Relaxed structures: Ce(001) on CaO(001) (rock salt structure)

The metal film is strained to fit the substrate, and the learned potential PET-MAD placed it. DFT then relaxed the substrate's upper half and the film's two nearest planes, with the rest of the film rigid.

The interface (36 Ca, 40 Ce and 36 O atoms), relaxed in r2SCAN+rVV10:
112
Lattice="10.1394 0 0 0 10.1394 0 0 0 28.1959" pbc="T T F"
O 0 -0.001 5.522
O 3.38 -0.001 5.522
O 6.76 -0.001 5.522
Ca 1.69 1.689 5.5
Ca 5.07 1.689 5.5
Ca 8.45 1.689 5.5
O 0 3.379 5.522
O 3.38 3.379 5.522
O 6.76 3.379 5.522
Ca 1.69 5.069 5.5
Ca 5.07 5.069 5.5
Ca 8.45 5.069 5.5
O 0 6.759 5.522
O 3.38 6.759 5.522
O 6.76 6.759 5.522
Ca 1.69 8.449 5.5
Ca 5.07 8.449 5.5
Ca 8.45 8.449 5.5
Ca 0 0 7.859
Ca 3.38 0 7.859
Ca 6.76 0 7.859
O 1.69 1.69 7.859
O 5.07 1.69 7.859
O 8.45 1.69 7.859
Ca 0 3.38 7.859
Ca 3.38 3.38 7.859
Ca 6.76 3.38 7.859
O 1.69 5.07 7.859
O 5.07 5.07 7.859
O 8.45 5.07 7.859
Ca 0 6.76 7.859
Ca 3.38 6.76 7.859
Ca 6.76 6.76 7.859
O 1.69 8.45 7.859
O 5.07 8.45 7.859
O 8.45 8.45 7.859
Ca 1.705 1.684 10.221
Ca 5.075 1.685 10.236
Ca 8.441 1.687 10.237
O 3.385 3.391 10.226
O 10.133 3.377 10.238
Ca 1.696 5.078 10.232
O 0 0.005 10.27
O 6.764 3.391 10.258
Ca 5.071 5.092 10.255
Ca 8.441 5.083 10.255
O 3.379 6.768 10.297
O 6.762 6.77 10.31
O 10.137 6.764 10.27
Ca 1.697 8.451 10.26
Ca 5.072 8.45 10.281
Ca 8.445 8.454 10.272
O 3.383 10.13 10.265
O 6.768 10.136 10.287
Ca 0.02 3.345 12.541
Ca 3.396 3.372 12.545
Ca 0.046 0.044 12.615
Ca 3.382 0.022 12.644
O 1.725 1.699 12.598
O 5.077 1.708 12.59
Ca 6.742 3.387 12.599
O 1.676 5.039 12.624
Ca 0.018 6.75 12.613
Ca 6.746 0.034 12.672
O 8.452 1.71 12.683
O 5.051 5.08 12.68
O 8.46 5.062 12.69
Ca 3.367 6.771 12.7
Ca 6.735 6.77 12.736
O 1.674 8.446 12.697
O 5.061 8.468 12.734
O 8.481 8.471 12.73
Ce 1.479 4.723 15.159
Ce 8.639 4.883 15.231
Ce 8.698 8.532 15.209
Ce 2.08 1.897 15.333
Ce 8.567 1.902 15.258
Ce 4.971 1.961 15.33
Ce 4.956 4.77 15.3
Ce 1.416 8.562 15.383
Ce 4.997 8.661 15.44
Ce 6.192 6.858 16.97
Ce 1.121 6.114 17.386
Ce 9.868 2.076 17.639
Ce 6.126 3.712 17.684
Ce 2.811 2.917 17.753
Ce 8.343 8.393 17.835
Ce 4.186 9.793 17.763
Ce 6.99 0.695 17.884
Ce 8.938 4.631 17.867
Ce 1.048 9.138 17.93
Ce 3.735 6.453 18.1
Ce 1.976 0.948 20.411
Ce 5.017 1.962 20.411
Ce 8.059 2.976 20.411
Ce 0.962 3.99 20.411
Ce 4.003 5.004 20.411
Ce 7.045 6.018 20.411
Ce 10.087 7.032 20.411
Ce 2.99 8.046 20.411
Ce 6.031 9.06 20.411
Ce 9.073 10.074 20.411
Ce 7.045 0.948 22.721
Ce 10.087 1.962 22.721
Ce 2.989 2.976 22.721
Ce 6.031 3.99 22.721
Ce 9.073 5.004 22.721
Ce 1.976 6.018 22.721
Ce 5.017 7.032 22.721
Ce 8.059 8.046 22.721
Ce 0.962 9.06 22.721
Ce 4.003 10.074 22.721

The strained film alone (40 Ce atoms), relaxed in r2SCAN+rVV10:
40
Lattice="10.1394 0 0 0 10.1394 0 0 0 28.1959" pbc="T T F"
Ce 0.88 4.173 14.867
Ce 8.893 7.91 15.065
Ce 4.992 2.246 15.225
Ce 8.323 4.272 15.277
Ce 4.414 4.857 15.414
Ce 1.451 7.949 15.414
Ce 2.39 1.596 15.505
Ce 5.063 8.657 15.455
Ce 8.706 1.591 15.629
Ce 1.206 5.838 16.954
Ce 6.096 6.808 17.027
Ce 7.018 0.584 17.637
Ce 8.413 8.332 17.662
Ce 0.934 9.293 17.653
Ce 4.345 9.904 17.695
Ce 2.858 2.859 17.783
Ce 6.172 3.738 17.946
Ce 8.845 4.678 17.912
Ce 9.931 2.111 17.975
Ce 3.642 6.521 18.131
Ce 1.976 0.948 20.411
Ce 5.017 1.962 20.411
Ce 8.059 2.976 20.411
Ce 0.962 3.99 20.411
Ce 4.003 5.004 20.411
Ce 7.045 6.018 20.411
Ce 10.087 7.032 20.411
Ce 2.99 8.046 20.411
Ce 6.031 9.06 20.411
Ce 9.073 10.074 20.411
Ce 7.045 0.948 22.721
Ce 10.087 1.962 22.721
Ce 2.989 2.976 22.721
Ce 6.031 3.99 22.721
Ce 9.073 5.004 22.721
Ce 1.976 6.018 22.721
Ce 5.017 7.032 22.721
Ce 8.059 8.046 22.721
Ce 0.962 9.06 22.721
Ce 4.003 10.074 22.721

The substrate's slab alone (36 Ca and 36 O atoms), relaxed in r2SCAN+rVV10:
72
Lattice="10.1394 0 0 0 10.1394 0 0 0 28.1959" pbc="T T F"
O 0 -0.001 5.522
O 3.38 -0.001 5.522
O 6.76 -0.001 5.522
Ca 1.69 1.689 5.5
Ca 5.07 1.689 5.5
Ca 8.45 1.689 5.5
O 0 3.379 5.522
O 3.38 3.379 5.522
O 6.76 3.379 5.522
Ca 1.69 5.069 5.5
Ca 5.07 5.069 5.5
Ca 8.45 5.069 5.5
O 0 6.759 5.522
O 3.38 6.759 5.522
O 6.76 6.759 5.522
Ca 1.69 8.449 5.5
Ca 5.07 8.449 5.5
Ca 8.45 8.449 5.5
Ca 0 0 7.859
Ca 3.38 0 7.859
Ca 6.76 0 7.859
O 1.69 1.69 7.859
O 5.07 1.69 7.859
O 8.45 1.69 7.859
Ca 0 3.38 7.859
Ca 3.38 3.38 7.859
Ca 6.76 3.38 7.859
O 1.69 5.07 7.859
O 5.07 5.07 7.859
O 8.45 5.07 7.859
Ca 0 6.76 7.859
Ca 3.38 6.76 7.859
Ca 6.76 6.76 7.859
O 1.69 8.45 7.859
O 5.07 8.45 7.859
O 8.45 8.45 7.859
O 0 0 10.268
O 3.38 0 10.268
O 6.76 0 10.268
Ca 1.69 1.69 10.257
Ca 5.07 1.69 10.257
Ca 8.45 1.69 10.257
O 0 3.38 10.268
O 3.38 3.38 10.268
O 6.76 3.38 10.268
Ca 1.69 5.07 10.257
Ca 5.07 5.07 10.257
Ca 8.45 5.07 10.257
O 0 6.759 10.268
O 3.38 6.759 10.268
O 6.76 6.759 10.268
Ca 1.69 8.449 10.257
Ca 5.07 8.449 10.257
Ca 8.45 8.449 10.257
Ca 0 0 12.62
Ca 3.38 0 12.62
Ca 6.759 0 12.62
O 1.69 1.69 12.596
O 5.07 1.69 12.596
O 8.45 1.69 12.596
Ca 0 3.38 12.62
Ca 3.38 3.38 12.62
Ca 6.759 3.38 12.62
O 1.69 5.07 12.596
O 5.07 5.07 12.596
O 8.45 5.07 12.596
Ca 0 6.759 12.62
Ca 3.38 6.759 12.62
Ca 6.759 6.759 12.62
O 1.69 8.449 12.596
O 5.07 8.449 12.596
O 8.45 8.449 12.596

The strained film alone (40 Ce atoms), relaxed in r2SCAN+rVV10:
40
Lattice="10.1394 0 0 0 10.1394 0 0 0 28.1959" pbc="T T F"
Ce 8.586 0.608 14.704
Ce 1.833 1.24 14.719
Ce 4.522 2.637 14.71
Ce 7.912 3.275 14.71
Ce 0.468 4.669 14.71
Ce 3.852 5.297 14.714
Ce 6.561 6.691 14.703
Ce 9.932 7.32 14.716
Ce 2.504 8.731 14.713
Ce 5.881 9.358 14.712
Ce 3.76 0.415 17.119
Ce 6.652 1.449 17.106
Ce 9.844 2.442 17.098
Ce 2.593 3.479 17.118
Ce 5.788 4.471 17.101
Ce 8.675 5.501 17.124
Ce 1.732 6.498 17.108
Ce 4.623 7.534 17.107
Ce 7.816 8.528 17.094
Ce 0.565 9.559 17.124
Ce 8.752 0.42 19.513
Ce 1.655 1.434 19.513
Ce 4.696 2.448 19.513
Ce 7.738 3.462 19.513
Ce 0.641 4.476 19.513
Ce 3.682 5.49 19.513
Ce 6.724 6.504 19.513
Ce 9.766 7.518 19.513
Ce 2.669 8.532 19.513
Ce 5.71 9.546 19.513
Ce 3.682 0.42 21.823
Ce 6.724 1.434 21.823
Ce 9.766 2.448 21.823
Ce 2.668 3.462 21.823
Ce 5.71 4.476 21.823
Ce 8.752 5.49 21.823
Ce 1.655 6.504 21.823
Ce 4.696 7.518 21.823
Ce 7.738 8.532 21.823
Ce 0.641 9.546 21.823
